Relaxed structures from a DFT study of perovskite BaTiO3; (001) film at +3% biaxial strain

They can include metastable forms, forms that only their symmetry keeps from distorting, and reference structures, such as a clean host or a free molecule. Many lattices were held, and may come from another functional. Learned potentials proposed many of the starting structures, and made any amorphous part.

A crystal, started in the perovskite structure (BaTiO3), loosely relaxed in PBEsol while clamped as a (001) film:
{"group": "Pmc2_1", "cell": {"a": 3.883, "b": 4.11, "c": 8.22}, "sites": [["Ba", "2a", 0, 0.0066, 0.0066], ["O", "2a", 0, 0.4802, 0.7416], ["O", "2b", 0.5, 0.0273, 0.2477], ["O", "2b", 0.5, 0.4998, 0.9877], ["Ti", "2b", 0.5, 0.4755, 0.2647]]}

A crystal, started in the perovskite structure (BaTiO3), relaxed in r2SCAN+rVV10 while clamped as a (001) film:
{"group": "Amm2", "cell": {"a": 3.897, "b": 5.835, "c": 5.835}, "sites": [["Ba", "2a", 0, 0, 0.0119], ["O", "2a", 0, 0, 0.4852], ["O", "4e", 0.5, 0.2388, 0.7357], ["Ti", "2b", 0.5, 0, 0.5296]]}

A crystal, started in the perovskite structure (BaTiO3), relaxed in LDA while clamped as a (001) film:
{"group": "Amm2", "cell": {"a": 3.856, "b": 5.751, "c": 5.751}, "sites": [["Ba", "2a", 0, 0, 0.0113], ["O", "2a", 0, 0, 0.4853], ["O", "4e", 0.5, 0.2413, 0.7376], ["Ti", "2b", 0.5, 0, 0.5264]]}

A crystal, started in the perovskite structure (BaTiO3), loosely relaxed in PBEsol while clamped as a (001) film:
{"group": "Amm2", "cell": {"a": 3.885, "b": 5.812, "c": 5.812}, "sites": [["Ba", "2b", 0.5, 0, 0.014], ["O", "2b", 0.5, 0, 0.4856], ["O", "4d", 0, 0.2399, 0.7373], ["Ti", "2a", 0, 0, 0.5303]]}

A crystal, started in the perovskite structure (BaTiO3), loosely relaxed in PBEsol while clamped as a (001) film:
{"group": "Pma2", "cell": {"a": 7.782, "b": 4.11, "c": 4.11}, "sites": [["Ba", "2a", 0, 0, 0.0192], ["O", "2b", 0, 0.5, 0.4872], ["O", "2c", 0.25, 0.4957, 0.9797], ["O", "2c", 0.25, 0.9802, 0.5012], ["Ti", "2c", 0.25, 0.5291, 0.5343]]}

A crystal, started in the perovskite structure (BaTiO3), loosely relaxed in PBEsol while clamped as a (001) film:
{"group": "Aem2", "cell": {"a": 4.11, "b": 7.781, "c": 8.22}, "sites": [["Ba", "4b", 0.5, 0, 0.4928], ["O", "4a", 0, 0, 0.2588], ["O", "4c", 0.001, 0.25, 0.5125], ["O", "4c", 0.4818, 0.25, 0.752], ["Ti", "4c", 0.0307, 0.25, 0.7353]]}

A crystal, started in the perovskite structure (BaTiO3), loosely relaxed in PBEsol while clamped as a (001) film:
{"group": "Cmce", "cell": {"a": 7.779, "b": 8.22, "c": 8.22}, "sites": [["Ba", "8d", 0.2487, 0, 0], ["O", "8e", 0.25, 0.2397, 0.75], ["O", "8f", 0, 0.0141, 0.2502], ["O", "8f", 0, 0.2496, 0.9909], ["Ti", "8f", 0, 0.2378, 0.2654]]}
